Relaxed structures: amorphous Si9Ge7Te62Se22

A learned potential made each cell by melting and quenching, and DFT then relaxed it at 0 K.

A cell of the glass, with its volume free (7 Ge, 22 Se, 9 Si and 62 Te atoms), relaxed in r2SCAN+rVV10:
100
Lattice="15.023 0 0 0 15.023 0 0 0 15.023" pbc="T T T"
Te 0.337 0.734 0.028
Te 12.98 11.409 0.095
Te 5.88 2.641 0.207
Te 9.516 14.861 0.181
Te 4.041 6.404 0.403
Te 4.386 0.278 0.554
Ge 1.991 7.926 0.865
Se 11.798 2.661 1.045
Se 2.441 10.268 1.018
Te 13.22 8.74 1.311
Se 9.632 9.067 1.274
Se 6.114 9.765 1.341
Te 1.5 13.633 1.295
Te 2.252 2.491 1.554
Te 0.282 4.499 1.616
Te 7.594 5.959 1.772
Te 10.959 12.23 1.839
Si 5.648 7.587 1.954
Si 10.697 0.962 2.129
Te 6.174 14.117 2.379
Ge 13.07 3.671 2.773
Se 12.007 5.798 3.039
Te 12.344 14.308 3.046
Si 1.661 10.099 3.162
Te 1.225 7.625 3.343
Te 5.099 3.802 3.534
Se 9.345 2.103 3.603
Se 14.764 11.13 3.884
Te 1.115 14.737 4.019
Se 4.864 7.777 4.109
Se 8.645 13.241 4.051
Se 3.217 11.297 4.325
Te 8.551 6.353 4.371
Se 7.558 10.27 4.603
Te 4.584 14.91 4.569
Se 13.286 2.231 4.67
Te 2.666 4.042 4.816
Si 1.308 12.422 4.961
Ge 8.719 0.307 5.06
Si 6.911 8.134 5.071
Si 12.56 6.332 5.2
Te 6.913 3.767 5.594
Te 12.359 8.788 5.595
Se 14.605 5.484 5.832
Te 10.789 12.35 5.861
Te 6.472 0.941 6.339
Si 13.193 3.749 6.404
Se 11.273 5.026 6.591
Ge 8.912 10.601 6.558
Te 2.426 1.106 6.723
Te 3.324 5.994 6.711
Te 10.017 8.307 7.196
Se 1.006 12.163 7.208
Te 10.094 0.04 7.277
Te 5.06 11.434 7.363
Te 6.941 7.597 7.506
Te 9.222 2.705 7.956
Te 13.341 0.061 8.143
Te 12.479 11.897 8.256
Ge 1.919 14.1 8.304
Se 13.585 2.733 8.354
Te 0.372 8.363 8.363
Te 7.546 11.759 8.497
Te 4.523 8.884 8.618
Te 2.059 4.643 8.774
Te 3.62 2.419 8.938
Te 4.014 13.443 9.782
Se 0.221 14.8 9.833
Te 13.275 8.632 10.036
Te 7.473 2.396 10.088
Te 2.069 9.601 10.22
Te 10.676 11.87 10.35
Te 5.13 6.18 10.52
Se 8.262 8.584 10.495
Te 9.073 6.159 10.602
Te 7.777 14.815 10.825
Te 13.215 5.945 10.982
Te 10.564 14.511 11.299
Ge 6.356 8.053 11.881
Te 2.963 14.976 11.912
Te 2.265 6.997 11.957
Te 10.805 2.821 12.069
Te 13.551 2.445 12.288
Ge 11.008 6.669 12.276
Te 14.832 12.028 12.265
Te 4.488 9.772 12.603
Te 5.291 4.041 12.666
Se 11.187 9.005 12.831
Te 2.443 4.143 12.86
Te 5.995 12.096 13.001
Te 2.262 12.683 13.344
Te 13.264 14.008 13.486
Te 14.391 4.797 13.576
Se 8.273 11.044 13.569
Se 7.469 7.235 13.875
Te 0.29 7.862 13.895
Te 8.662 2.335 14.223
Se 10.959 5.875 14.521
Si 11.232 8.131 14.948
Si 7.801 9.246 14.927

A cell of the glass, with its volume free (7 Ge, 22 Se, 9 Si and 62 Te atoms), relaxed in r2SCAN+rVV10:
100
Lattice="15.1343 0 0 0 15.1343 0 0 0 15.1343" pbc="T T T"
Te 12.195 1.993 0.215
Te 9.592 1.063 0.268
Te 2.53 7.881 0.338
Ge 13.286 5.615 0.433
Se 9.825 7.859 0.436
Te 7.493 4.897 0.484
Te 6.248 12.97 0.728
Ge 7.938 9.233 1.021
Te 4.444 10.804 1.438
Te 12.482 11.492 1.375
Te 2.804 1.705 1.555
Te 14.718 9.94 1.631
Te 14.228 14.614 1.916
Te 0.129 2.077 2.081
Te 8.703 11.444 2.248
Te 6.934 0.794 2.388
Te 5.962 8.195 2.456
Te 9.075 2.915 2.574
Se 13.088 5.398 2.794
Te 1.874 13.621 3.026
Te 7.099 5.676 3.132
Te 10.531 5.591 3.218
Te 10.974 10.279 3.434
Ge 0.768 11.31 3.502
Te 11.214 14.344 3.506
Te 0.935 7.354 3.706
Te 11.692 1.957 3.842
Te 4.474 12.482 3.779
Te 2.73 5.281 4.143
Te 2.711 9.58 4.067
Te 5.355 1.546 4.495
Te 8.689 14.177 4.738
Te 8.962 8.354 5.348
Se 14.304 11.11 5.259
Se 2.066 1.628 5.572
Te 8.201 2.31 5.962
Se 13.826 14.853 5.98
Ge 1.591 3.941 6.103
Te 14.145 4.428 6.056
Te 5.373 14.425 6.132
Te 7.005 10.011 6.409
Te 11.008 2.489 6.471
Te 5.079 8.017 6.559
Te 9.696 12.424 6.724
Si 14.608 12.832 6.699
Te 7.212 4.793 6.76
Si 0.662 0.426 6.903
Se 12.63 8.099 6.855
Se 1.61 13.475 7.233
Si 10.4 7.973 7.395
Se 2.686 4.464 8.144
Te 5.541 1.469 8.252
Se 10.349 5.856 8.27
Te 1.229 9.705 8.441
Se 13.297 12.026 8.418
Se 14.067 4.931 8.565
Si 12.514 6.568 8.552
Te 4.627 12.003 8.635
Se 15.033 1.583 8.679
Te 8.477 13.506 8.989
Se 9.835 9.447 9.059
Te 5.037 7.755 9.291
Te 6.824 4.04 9.434
Ge 1.846 2.691 9.522
Te 11.747 0.288 9.629
Ge 3.54 9.853 9.646
Te 9.138 2.393 9.709
Si 14.995 11.35 9.798
Te 3.585 0.781 9.987
Te 6.951 11.513 10.086
Se 12.756 7.432 10.66
Se 0.935 13.15 10.705
Si 10.644 8.322 10.889
Te 12.334 2.401 11.277
Te 10.997 13.416 11.422
Te 0.998 3.814 11.701
Se 14.066 10.451 11.68
Se 9.167 6.822 11.839
Te 6.494 14.376 11.839
Se 1.17 7.31 12.016
Te 3.847 10.314 12.17
Te 4.957 5.918 12.429
Te 14.727 1.565 12.502
Se 10.627 9.915 12.53
Si 14.872 12.418 12.519
Te 8.99 2.275 12.583
Te 6.298 1.758 13.028
Ge 3.29 7.898 12.986
Te 12.947 13.852 13.357
Si 9.127 8.445 13.464
Te 3.278 13.718 13.533
Te 8.021 13.108 13.758
Te 2.7 1.238 13.948
Se 7.073 9.326 13.906
Te 11.448 4.443 14.204
Si 0.545 6.967 14.181
Se 13.551 7.767 14.497
Te 1.193 12.26 14.567
Te 4.865 4.57 14.809
Se 0.342 4.827 15

A cell of the glass, with its volume free (7 Ge, 22 Se, 9 Si and 62 Te atoms), relaxed in r2SCAN+rVV10:
100
Lattice="15.1409 0 0 0 15.1409 0 0 0 15.1409" pbc="T T T"
Te 3.2 2.622 0.143
Ge 7.784 10.282 0.349
Se 9.476 8.596 0.517
Te 3.452 11.576 0.657
Si 7.692 7.273 1.149
Se 6.019 8.859 1.102
Se 3.625 6.553 1.232
Te 10.336 3.39 1.293
Te 11.921 5.785 1.29
Te 14.753 10.804 1.718
Se 7.917 12.244 1.695
Si 8.006 4.448 1.798
Si 2.74 4.522 1.766
Te 12.629 12.496 1.923
Se 6.626 2.708 2.288
Te 2.105 13.386 2.346
Te 0.297 4.362 2.381
Te 13.621 8.319 2.655
Te 3.443 0.54 3.032
Se 8.003 6.256 3.186
Te 14.221 0.138 3.706
Si 10.893 2.531 3.734
Te 11.213 9.158 3.729
Te 11.376 0.057 3.812
Se 3.729 4.21 3.82
Te 3.807 9.611 4.024
Te 11.882 5.958 4.097
Te 8.11 14.83 4.18
Se 5.061 11.824 4.264
Se 12.784 3.515 4.481
Si 1.587 4.627 4.523
Ge 7.33 2.141 4.553
Se 1.061 6.802 4.919
Te 1.398 10.551 5.042
Se 9.276 3.413 5.103
Te 4.383 14.926 5.549
Se 8.078 10.009 5.599
Se 1.131 3.236 6.276
Ge 6.171 11.27 6.314
Te 5.46 2.291 6.398
Te 12.099 8.953 6.409
Te 14.86 14.818 6.355
Ge 8.562 14.302 6.729
Te 14.42 12.159 6.986
Te 10.582 12.682 6.972
Te 2.025 6.974 7.296
Te 10.287 7.028 7.273
Te 2.177 11.477 7.542
Te 7.407 4.642 7.593
Te 6.04 7.097 7.563
Ge 8.229 8.605 7.576
Se 6.615 13.247 7.624
Se 8.747 1.165 8.031
Si 0.962 4.801 7.961
Te 4.775 10.048 8.113
Te 12.845 2.437 8.416
Te 13.606 5.143 8.55
Te 14.472 8.846 8.947
Te 3.391 0.315 8.957
Te 11.749 14.151 9.007
Te 8.433 10.325 9.518
Te 0.843 14.678 9.63
Te 12.501 10.503 9.834
Si 9.687 0.174 9.885
Te 2.151 4.177 10.021
Te 7.301 3.603 10.4
Te 14.238 1.474 10.572
Te 4.684 6.116 10.708
Te 2.776 8.609 10.788
Te 2.2 11.536 10.843
Te 8.874 5.783 11.007
Se 7.992 14.353 11.108
Te 10.33 9.181 11.155
Te 4.562 1.165 11.342
Te 14.697 5.412 11.436
Se 10.513 1.589 11.478
Te 4.894 11.847 11.618
Te 14.07 12.105 11.943
Te 6.83 7.467 12.035
Si 8.651 0.837 12.641
Te 12.238 5.829 12.789
Te 11.731 13.292 12.825
Se 4.051 4.818 12.885
Te 2.571 14.997 12.94
Se 7.29 2.52 13.099
Te 15.053 9.081 13.12
Te 4.151 9.014 13.201
Te 7.8 11.482 13.179
Te 12.406 8.532 13.658
Ge 4.171 13.145 13.809
Te 0.766 2.772 13.918
Ge 3.144 6.711 14.034
Te 0.489 6.467 14.07
Te 0.282 13.509 14.335
Se 5.854 14.651 14.638
Se 9.402 14.941 14.608
Te 11.274 11.521 14.851
Si 7.712 13.4 14.856
Te 14.275 0.805 14.981
Se 7.437 5.427 14.961

A cell of the glass, with its volume free (7 Ge, 22 Se, 9 Si and 62 Te atoms), relaxed in r2SCAN+rVV10:
100
Lattice="15.1099 0 0 0 15.1099 0 0 0 15.1099" pbc="T T T"
Te 12.752 15.073 0.002
Te 6.461 4.724 0.18
Te 2.343 5.285 0.352
Te 4.679 0.945 0.528
Te 1.908 0.796 0.643
Te 13.574 3.274 0.798
Ge 12.729 9.417 0.923
Te 8.835 8.697 0.975
Se 14.281 11.183 1.028
Te 9.33 5.993 1.361
Te 9.155 1.283 1.466
Te 13.729 7.075 1.634
Te 4.45 6.653 1.674
Ge 3.821 10.959 1.85
Te 6.503 11.917 1.98
Ge 4.96 14.12 2.349
Te 0.963 3.745 2.466
Te 10.732 9.988 2.526
Ge 6.345 2.661 2.565
Te 0.977 8.049 2.686
Se 2.852 13.081 2.667
Te 12.208 14.494 2.76
Te 11.949 3.185 3.176
Se 4.246 3.695 3.593
Te 13.71 11.692 3.701
Te 8.599 14.841 3.747
Te 14.568 14.97 3.981
Te 3.849 9.412 4.145
Se 7.837 4.036 4.264
Te 6 0.242 4.472
Te 14.228 2.637 4.6
Te 6.61 11.104 4.657
Se 8.899 7.676 4.755
Te 14.885 9.307 4.879
Si 5.793 4.304 5.124
Te 9.3 11.711 5.546
Se 2.639 0.895 5.739
Si 2.1 10.283 5.7
Se 1.789 12.528 5.732
Te 12.765 5.789 5.799
Se 5.319 6.471 5.774
Te 2.013 4.781 6.07
Si 9.196 9.334 6.32
Si 7.403 7.064 6.366
Te 13.117 11.855 6.676
Te 10.408 2.643 6.819
Si 3.266 2.768 6.937
Se 5.548 2.953 6.981
Te 11.778 0.265 7.231
Se 7.182 9.089 7.446
Se 14.244 7.051 7.484
Si 0.33 12.419 7.502
Si 12.149 4.265 7.731
Se 8.412 5.541 7.74
Se 10.984 8.808 7.656
Se 2.775 9.448 7.664
Si 2.481 0.111 7.917
Ge 0.366 5.12 8.055
Se 4.205 13.798 8.185
Se 0.33 14.559 8.35
Se 14.054 3.23 8.518
Te 8.16 13.667 8.755
Ge 9.947 7.002 8.872
Se 2.644 2.112 9.053
Te 1.027 10.7 9.231
Se 11.525 5.399 9.638
Te 7.382 0.958 9.826
Se 1.791 5.917 9.762
Te 11.896 0.39 9.96
Te 5.007 4.903 10.156
Te 11.307 11.339 10.241
Te 7.875 10.299 10.441
Te 5.174 7.635 10.569
Te 4.423 13.039 10.726
Te 7.567 4.319 10.846
Se 13.763 8.196 10.752
Te 9.873 13.681 10.953
Te 13.82 12.174 11.142
Te 9.16 7.923 11.19
Si 0.467 6.916 11.344
Te 1.516 14.516 11.809
Te 5.577 0.219 11.854
Te 14.362 1.058 12.123
Se 2.126 8.188 12.21
Ge 13.893 9.873 12.491
Te 14.135 5.347 12.622
Te 6.383 7.639 13.012
Te 7.844 11.44 13.002
Te 7.338 2.861 13.208
Te 0.613 3.202 13.439
Te 5.187 11.831 13.605
Te 11.608 9.483 13.673
Te 4.197 3.851 13.847
Te 0.841 9.512 14.05
Te 10.76 5.731 14.086
Te 11.163 3.012 14.206
Te 10.901 13.109 14.421
Te 1.773 13.489 14.376
Te 8.509 14.675 14.517
Te 4.67 8.799 14.916

A cell of the glass, with its volume free (7 Ge, 22 Se, 9 Si and 62 Te atoms), relaxed in r2SCAN+rVV10:
100
Lattice="15.179 0 0 0 15.179 0 0 0 15.179" pbc="T T T"
Se 14.75 8.959 0.018
Se 3.319 8.275 0.153
Te 12.109 0.726 0.479
Te 7.023 5.621 0.836
Te 2.073 2.946 0.937
Te 8.345 0.714 1.128
Te 6.968 11.671 1.48
Si 9.425 12.011 1.496
Se 13.709 12.141 1.521
Se 0.806 6.261 1.802
Te 13.639 2.294 2.197
Si 14.986 8.319 2.214
Te 6.374 3.45 2.312
Se 10.539 10.154 2.261
Te 3.678 12.997 2.451
Te 12.793 5.566 2.606
Te 6.837 7.803 2.712
Ge 3.756 3.603 2.831
Si 11.96 11.822 2.956
Se 10.397 13.503 2.976
Te 10.094 5.45 3.251
Se 13.099 8.051 3.422
Te 1.422 9.768 3.465
Ge 15.029 11.832 3.483
Te 3.512 6.259 3.596
Te 1.473 13.888 3.871
Se 6.728 15.073 3.933
Te 7.167 11.054 4.39
Ge 5.482 13.042 4.372
Te 13.063 0.825 4.487
Te 10.379 1.389 4.806
Te 3 2.029 4.789
Te 6.009 6.337 4.913
Se 13.094 11.531 4.927
Te 9.753 7.615 5.154
Te 14.981 4.108 5.326
Ge 5.28 0.909 5.516
Te 1.361 6.337 5.512
Te 10.663 3.863 5.95
Te 4.093 8.854 6.592
Te 6.734 2.699 6.666
Te 4.567 13.834 6.724
Te 11.952 7.11 6.777
Te 0.013 13.973 6.851
Te 4.511 4.353 7.164
Te 15.118 9.492 7.173
Te 9.796 10.022 7.376
Te 7.323 11.28 7.424
Te 2.333 10.757 7.616
Te 1.794 0.725 7.822
Te 0.127 2.886 7.849
Te 12.868 14.692 8.135
Te 6.127 8.484 8.403
Te 11.578 3.087 8.586
Te 7.425 14.565 8.794
Te 10.635 6.242 9.04
Te 5.555 5.749 9.313
Te 14.65 5.956 9.424
Te 2.37 6.07 9.354
Te 12.458 12.33 9.601
Te 5.471 1.154 9.71
Te 9.141 2.556 9.716
Te 14.361 8.666 9.681
Te 9.576 8.817 9.886
Se 4.063 12.695 10.455
Te 2.612 3.697 10.732
Te 9.369 14.783 10.743
Se 0.636 13.855 10.907
Te 8.372 12.007 11.152
Si 13.683 13.314 11.567
Ge 4.883 14.648 11.598
Te 9.109 4.603 11.653
Se 2.513 9.464 11.681
Te 12.1 10.16 12.001
Se 12.513 0.06 12.078
Si 3.677 11.362 12.255
Te 12.083 3.865 12.514
Se 4.976 6.595 12.473
Se 3.139 0.721 12.722
Te 12.467 6.571 12.731
Ge 3.074 5.145 12.829
Si 1.616 14.207 12.934
Se 0.975 6.261 13.098
Ge 9.807 10.955 13.084
Si 4.002 8.524 13.153
Se 13.738 11.751 13.222
Te 7.171 3.04 13.275
Te 5.734 10.313 13.279
Se 14.582 3.002 13.402
Te 6.665 13.942 13.365
Si 13.791 0.947 13.761
Te 8.798 8.586 13.789
Se 2.596 12.422 13.974
Te 9.711 2.28 14.421
Se 3.937 3.847 14.602
Se 10.239 12.727 14.644
Se 0.187 14.719 14.643
Te 10.966 7.33 14.924
Si 1.244 7.412 15.019
Te 5.879 0.882 15.096

A cell of the glass, with its volume free (7 Ge, 22 Se, 9 Si and 62 Te atoms), relaxed in r2SCAN+rVV10:
100
Lattice="15.0632 0 0 0 15.0632 0 0 0 15.0632" pbc="T T T"
Se 0.147 13.341 0.054
Ge 2.663 5.909 0.215
Se 3.804 13.182 0.308
Si 0.336 8.744 0.403
Te 7.05 1.057 0.539
Te 3.661 2.002 0.568
Se 11.794 12.815 0.656
Si 10.181 11.179 0.843
Si 13.768 11.683 0.754
Se 2.069 10.143 1.034
Te 1.504 3.712 1.071
Te 9.945 0.891 1.368
Te 9.585 4.89 1.507
Te 13.686 5.295 1.509
Se 8.4 12.315 1.741
Te 7.495 6.708 1.854
Te 12.736 1.182 2.108
Se 3.334 7.045 2.195
Se 10.428 9.523 2.4
Te 5.453 3.171 2.453
Te 14.127 7.908 2.472
Ge 3.218 13.599 2.665
Te 1.059 0.001 3.205
Te 14.473 11.166 3.153
Si 8.681 10.701 3.326
Ge 3.65 4.918 3.368
Se 6.662 9.717 3.769
Se 3.074 11.54 3.944
Te 5.32 14.545 3.914
Te 12.485 12.773 4.388
Te 8.737 1.05 4.459
Te 12.673 2.361 4.634
Te 8.917 4.194 4.911
Te 12.058 6.408 4.869
Te 1.625 4.385 5
Te 5.535 6.166 4.954
Te 2.202 1.628 5.133
Te 1.604 7.72 5.115
Te 9.434 7.089 5.219
Se 9.172 11.391 5.472
Ge 4.294 12.796 5.535
Si 7.185 10.315 5.928
Te 11.049 0.517 6
Te 4.035 8.071 6.319
Te 6.616 3.978 6.502
Te 13.044 8.214 6.779
Se 0.158 10.879 6.771
Ge 13.229 12.202 6.838
Te 7.175 0.784 6.919
Se 5.643 11.566 7.04
Te 2.848 14.01 7.378
Te 0.262 6.88 7.537
Se 7.071 8.689 7.535
Te 12.712 4.092 7.568
Te 13.842 14.519 7.848
Te 8.833 13.851 8.057
Te 11.307 10.933 8.196
Te 0.066 2.773 8.252
Te 3.636 2.7 8.393
Te 9.37 7.606 8.362
Ge 1.444 12.033 8.423
Te 10.682 2.646 8.697
Te 2.949 5.278 9.29
Se 2.459 10.057 9.381
Te 5.886 1.983 9.832
Te 5.287 6.518 9.758
Te 14.866 13.272 10.079
Se 4.897 12.675 10.432
Te 12.534 9.991 10.469
Te 14.332 6.305 10.566
Se 8.27 10.952 10.644
Te 8.929 15.012 10.625
Ge 14.843 3.7 10.685
Te 11.61 7.285 10.682
Te 7.733 4.948 10.918
Te 8.329 7.67 11.049
Te 10.519 3.976 11.23
Si 3.493 11.006 11.184
Te 13.215 1.814 11.453
Si 6.337 11.5 11.745
Te 2.871 14.891 11.703
Te 10.848 13.555 11.919
Te 1.959 3.686 12.102
Se 5.003 9.714 12.284
Te 5.268 1.09 12.422
Se 1.645 11.39 12.498
Si 9.116 11.838 12.593
Te 1.423 1.284 13.507
Se 7.183 12.69 13.489
Te 10.233 2.087 13.744
Te 4.645 5.345 13.678
Te 7.476 3.102 13.752
Se 1.144 7.252 13.945
Se 9.887 10.109 13.894
Te 13.013 5.993 14.018
Te 13.15 2.025 14.199
Te 10.226 6.142 14.168
Se 13.754 9.923 14.356
Te 6.398 7.317 14.539
Si 1.974 11.997 14.731
